Relaxed structures: I4/mmm ZrAl3(001) on Im-3m W(110)

4 cells of ZrAl3(001) on 9 of W(110), with [100] along [1-12]; the film is strained by +2.7% and −3.1% in the plane and +0.4% along its normal. The learned potential PET-MAD placed the film on the substrate, for up to three pairs of terminations. DFT then relaxed up to 6 Å on each side of the interface, with the rest of the substrate held and the rest of the film rigid, and the same atoms of each slab alone.

The interface (48 Al, 54 W and 16 Zr atoms), relaxed in r2SCAN+rVV10:
118
Lattice="0 7.7376 0 -8.2069 0 0 0 0 43.2" pbc="T T F"
W -7.294 1.292 7.461
W -4.559 1.292 7.461
W -1.823 1.292 7.461
W -8.206 3.872 7.461
W -5.47 3.872 7.461
W -2.735 3.872 7.461
W -6.382 6.451 7.461
W -3.647 6.451 7.461
W -0.911 6.451 7.461
W -8.206 0.001 9.612
W -5.47 0.001 9.612
W -2.734 0.001 9.612
W -6.382 2.58 9.612
W -3.646 2.58 9.612
W -0.911 2.58 9.612
W -7.294 5.16 9.612
W -4.558 5.16 9.612
W -1.823 5.16 9.612
W -7.295 1.29 11.84
W -4.559 1.29 11.84
W -1.824 1.29 11.84
W -5.471 3.869 11.84
W -2.736 3.869 11.84
W 0 3.869 11.84
W -6.383 6.448 11.84
W -3.647 6.448 11.84
W -0.912 6.448 11.84
W -5.466 0.002 14.073
W -2.735 -0.001 14.079
W 0.001 0 14.069
W -6.377 2.579 14.073
W -3.644 2.58 14.078
W -0.91 2.576 14.07
W -7.293 5.162 14.071
W -4.556 5.161 14.072
W -1.822 5.155 14.078
W -7.285 1.303 16.289
W -4.544 1.293 16.333
W -1.829 1.28 16.312
W -8.2 3.867 16.291
W -5.461 3.876 16.306
W -2.732 3.865 16.311
W -6.375 6.449 16.292
W -0.92 6.442 16.313
W -3.636 6.453 16.326
W -8.185 0.031 18.46
W -6.339 2.613 18.528
W -0.887 2.572 18.486
W -7.317 5.161 18.498
W -4.555 5.156 18.523
W -1.801 5.158 18.539
W -5.493 7.724 18.493
W -3.632 2.551 18.557
W -2.727 7.718 18.638
Al -7.271 1.405 20.642
Al -2.04 1.751 20.696
Al -4.883 3.592 20.736
Al -0.328 3.985 20.674
Al -3.226 5.795 20.728
Al -6.186 6.082 20.671
Al -0.733 6.798 20.7
Al -4.515 0.699 20.768
Zr -6.715 3.751 22.949
Zr -2.584 3.755 22.92
Zr -2.605 7.629 22.949
Al -0.535 1.811 22.988
Al -4.667 5.688 22.99
Zr -6.688 7.64 23.013
Al -4.649 1.859 23.122
Al -0.537 5.678 23.097
Al -2.601 1.828 25.041
Al -2.579 5.689 25.036
Al -6.685 1.825 25.06
Al -0.543 3.735 25.051
Al -4.642 3.788 25.059
Al -6.715 5.696 25.053
Al -4.635 7.611 25.062
Al -0.549 7.643 25.058
Zr -6.696 3.759 27.096
Zr -2.593 3.759 27.096
Zr -6.696 7.628 27.096
Zr -2.593 7.628 27.096
Al -4.645 1.825 27.201
Al -0.541 1.825 27.201
Al -4.645 5.694 27.201
Al -0.541 5.694 27.201
Al -4.644 3.76 29.346
Al -0.541 3.76 29.346
Al -4.644 7.629 29.346
Al -0.541 7.629 29.346
Al -6.696 1.825 29.368
Al -2.592 1.825 29.368
Al -6.696 5.694 29.368
Al -2.592 5.694 29.368
Al -6.694 3.759 31.465
Al -2.59 3.759 31.465
Al -6.694 7.628 31.465
Al -2.59 7.628 31.465
Zr -4.641 1.824 31.618
Zr -0.537 1.824 31.618
Zr -4.641 5.693 31.618
Zr -0.537 5.693 31.618
Al -6.695 1.826 33.647
Al -2.591 1.826 33.647
Al -4.643 3.76 33.636
Al -0.54 3.76 33.636
Al -6.695 5.694 33.647
Al -2.591 5.694 33.647
Al -4.643 7.629 33.636
Al -0.54 7.629 33.636
Zr -4.647 1.824 35.604
Zr -0.543 1.824 35.604
Zr -4.647 5.693 35.604
Zr -0.543 5.693 35.604
Al -6.699 3.761 35.77
Al -2.596 3.761 35.77
Al -6.699 7.63 35.77
Al -2.596 7.63 35.77

The strained slab of I4/mmm ZrAl3(001) alone (48 Al and 16 Zr atoms), relaxed in r2SCAN+rVV10:
64
Lattice="0 7.7376 0 -8.2069 0 0 0 0 28" pbc="T T F"
Al -6.651 1.826 6.562
Al -2.548 1.826 6.562
Al -4.599 3.761 6.56
Al -0.496 3.761 6.56
Al -6.651 5.695 6.562
Al -2.548 5.695 6.562
Al -4.599 7.63 6.56
Al -0.496 7.63 6.56
Al -4.599 1.826 8.675
Al -0.496 1.826 8.675
Zr -6.651 3.761 8.702
Zr -2.548 3.761 8.702
Al -4.599 5.695 8.675
Al -0.496 5.695 8.675
Zr -6.651 7.63 8.702
Zr -2.548 7.63 8.702
Al -6.651 1.826 10.776
Al -2.547 1.826 10.776
Al -4.599 3.761 10.79
Al -0.496 3.761 10.79
Al -6.651 5.695 10.776
Al -2.547 5.695 10.776
Al -4.599 7.63 10.79
Al -0.496 7.63 10.79
Zr -6.651 3.761 12.805
Zr -2.547 3.761 12.805
Zr -6.651 7.63 12.805
Zr -2.547 7.63 12.805
Al -4.599 1.827 12.91
Al -0.496 1.827 12.91
Al -4.599 5.696 12.91
Al -0.496 5.696 12.91
Al -6.651 1.827 15.077
Al -2.547 1.827 15.077
Al -4.599 3.762 15.055
Al -0.495 3.762 15.055
Al -6.651 5.696 15.077
Al -2.547 5.696 15.077
Al -4.599 7.631 15.055
Al -0.495 7.631 15.055
Al -6.648 3.761 17.174
Al -2.545 3.761 17.174
Al -6.648 7.63 17.174
Al -2.545 7.63 17.174
Zr -4.595 1.826 17.327
Zr -0.492 1.826 17.327
Zr -4.595 5.695 17.327
Zr -0.492 5.695 17.327
Al -4.598 3.761 19.345
Al -0.494 3.761 19.345
Al -4.598 7.63 19.345
Al -0.494 7.63 19.345
Al -6.649 1.827 19.355
Al -2.546 1.827 19.355
Al -6.649 5.696 19.355
Al -2.546 5.696 19.355
Zr -4.601 1.826 21.313
Zr -0.498 1.826 21.313
Zr -4.601 5.694 21.313
Zr -0.498 5.694 21.313
Al -6.654 3.763 21.479
Al -2.551 3.763 21.479
Al -6.654 7.632 21.479
Al -2.551 7.632 21.479

The interface (48 Al, 54 W and 16 Zr atoms), relaxed in r2SCAN+rVV10:
118
Lattice="0 7.7376 0 -8.2069 0 0 0 0 43.2" pbc="T T F"
W -7.294 1.292 7.382
W -4.559 1.292 7.382
W -1.823 1.292 7.382
W -8.206 3.872 7.382
W -5.47 3.872 7.382
W -2.735 3.872 7.382
W -6.382 6.451 7.382
W -3.647 6.451 7.382
W -0.911 6.451 7.382
W -8.206 0.001 9.533
W -5.47 0.001 9.533
W -2.734 0.001 9.533
W -6.382 2.58 9.533
W -3.646 2.58 9.533
W -0.911 2.58 9.533
W -7.294 5.16 9.533
W -4.558 5.16 9.533
W -1.823 5.16 9.533
W -7.295 1.29 11.761
W -4.559 1.29 11.761
W -1.824 1.29 11.761
W -5.471 3.869 11.761
W -2.736 3.869 11.761
W 0 3.869 11.761
W -6.383 6.448 11.761
W -3.647 6.448 11.761
W -0.912 6.448 11.761
W -8.202 0.002 13.997
W -5.472 -0.001 13.994
W -2.733 0 13.992
W -6.388 2.576 13.997
W -3.65 2.578 13.992
W -0.911 2.579 13.994
W -7.295 5.158 13.993
W -4.561 5.156 13.989
W -1.822 5.159 13.989
W -7.294 1.288 16.242
W -4.565 1.284 16.226
W -1.817 1.293 16.226
W -5.484 3.866 16.219
W -2.731 3.862 16.211
W -0.009 3.868 16.237
W -6.373 6.446 16.237
W -0.898 6.448 16.219
W -3.651 6.452 16.211
W -2.724 0.018 18.42
W -6.352 2.59 18.439
W -3.658 2.557 18.421
W -4.528 5.159 18.396
W -1.852 5.154 18.396
W -0.028 7.724 18.438
W -0.898 2.631 18.509
W -7.293 5.158 18.495
W -5.483 7.682 18.508
Al -2.936 3.678 20.616
Al -3.438 6.623 20.616
Al -7.511 2.942 20.794
Al -7.07 7.355 20.789
Zr -1.466 1.107 20.924
Zr -4.909 1.455 20.924
Zr -5.568 4.889 20.959
Zr -0.806 5.407 20.96
Al -1.148 3.222 22.945
Al -3.186 5.149 22.938
Al -5.225 7.074 22.943
Al -7.29 1.279 22.983
Al -3.187 1.279 23.124
Al -5.224 3.186 23.118
Al -7.29 5.147 23.117
Al -1.149 7.111 23.118
Zr -5.244 1.252 25.087
Zr -1.129 1.306 25.087
Zr -1.145 5.13 25.073
Zr -5.228 5.166 25.073
Al -7.27 3.215 25.213
Al -3.204 3.21 25.211
Al -7.309 7.08 25.213
Al -3.168 7.086 25.211
Al -7.289 1.279 27.332
Al -3.186 1.279 27.332
Al -7.289 5.148 27.332
Al -3.186 5.148 27.332
Al -5.238 3.213 27.354
Al -1.134 3.213 27.354
Al -5.238 7.082 27.354
Al -1.134 7.082 27.354
Al -5.239 1.279 29.498
Al -1.135 1.279 29.498
Al -5.239 5.148 29.498
Al -1.135 5.148 29.498
Zr -7.291 3.213 29.602
Zr -3.187 3.213 29.602
Zr -7.291 7.082 29.602
Zr -3.187 7.082 29.602
Al -7.293 1.279 31.632
Al -3.19 1.279 31.632
Al -5.242 3.213 31.627
Al -1.139 3.213 31.627
Al -7.293 5.147 31.632
Al -3.19 5.147 31.632
Al -5.242 7.082 31.627
Al -1.139 7.082 31.627
Zr -7.295 3.213 33.669
Zr -3.191 3.213 33.669
Zr -7.295 7.082 33.669
Zr -3.191 7.082 33.669
Al -5.244 1.28 33.757
Al -1.141 1.28 33.757
Al -5.244 5.148 33.757
Al -1.141 5.148 33.757
Al -7.29 1.279 35.886
Al -3.187 1.279 35.886
Al -5.243 3.212 35.872
Al -1.14 3.212 35.872
Al -7.29 5.147 35.886
Al -3.187 5.147 35.886
Al -5.243 7.081 35.872
Al -1.14 7.081 35.872

The strained slab of I4/mmm ZrAl3(001) alone (48 Al and 16 Zr atoms), relaxed in r2SCAN+rVV10:
64
Lattice="0 7.7376 0 -8.2069 0 0 0 0 28" pbc="T T F"
Al -7.288 3.207 6.496
Al -3.184 3.207 6.496
Al -7.288 7.076 6.496
Al -3.184 7.076 6.496
Zr -5.236 1.272 6.628
Zr -1.133 1.272 6.628
Zr -5.236 5.141 6.628
Zr -1.133 5.141 6.628
Al -7.288 1.273 8.603
Al -3.184 1.273 8.603
Al -5.236 3.207 8.616
Al -1.133 3.207 8.616
Al -7.288 5.141 8.603
Al -3.184 5.141 8.603
Al -5.236 7.076 8.616
Al -1.133 7.076 8.616
Zr -5.236 1.272 10.661
Zr -1.133 1.272 10.661
Zr -5.236 5.141 10.661
Zr -1.133 5.141 10.661
Al -7.288 3.207 10.755
Al -3.184 3.207 10.755
Al -7.288 7.076 10.755
Al -3.184 7.076 10.755
Al -7.288 1.273 12.924
Al -3.184 1.273 12.924
Al -5.236 3.207 12.946
Al -1.133 3.207 12.946
Al -7.288 5.142 12.924
Al -3.184 5.142 12.924
Al -5.236 7.075 12.946
Al -1.133 7.075 12.946
Al -5.237 1.272 15.09
Al -1.133 1.272 15.09
Al -5.237 5.141 15.09
Al -1.133 5.141 15.09
Zr -7.289 3.207 15.194
Zr -3.185 3.207 15.194
Zr -7.289 7.076 15.194
Zr -3.185 7.076 15.194
Al -7.292 1.272 17.224
Al -3.188 1.272 17.224
Al -5.24 3.207 17.219
Al -1.137 3.207 17.219
Al -7.292 5.141 17.224
Al -3.188 5.141 17.224
Al -5.24 7.075 17.219
Al -1.137 7.075 17.219
Al -5.242 1.273 19.349
Al -1.139 1.273 19.349
Zr -7.293 3.207 19.261
Zr -3.189 3.207 19.261
Al -5.242 5.142 19.349
Al -1.139 5.142 19.349
Zr -7.293 7.076 19.261
Zr -3.189 7.076 19.261
Al -7.288 1.272 21.478
Al -3.185 1.272 21.478
Al -5.242 3.206 21.464
Al -1.138 3.206 21.464
Al -7.288 5.141 21.478
Al -3.185 5.141 21.478
Al -5.242 7.075 21.464
Al -1.138 7.075 21.464
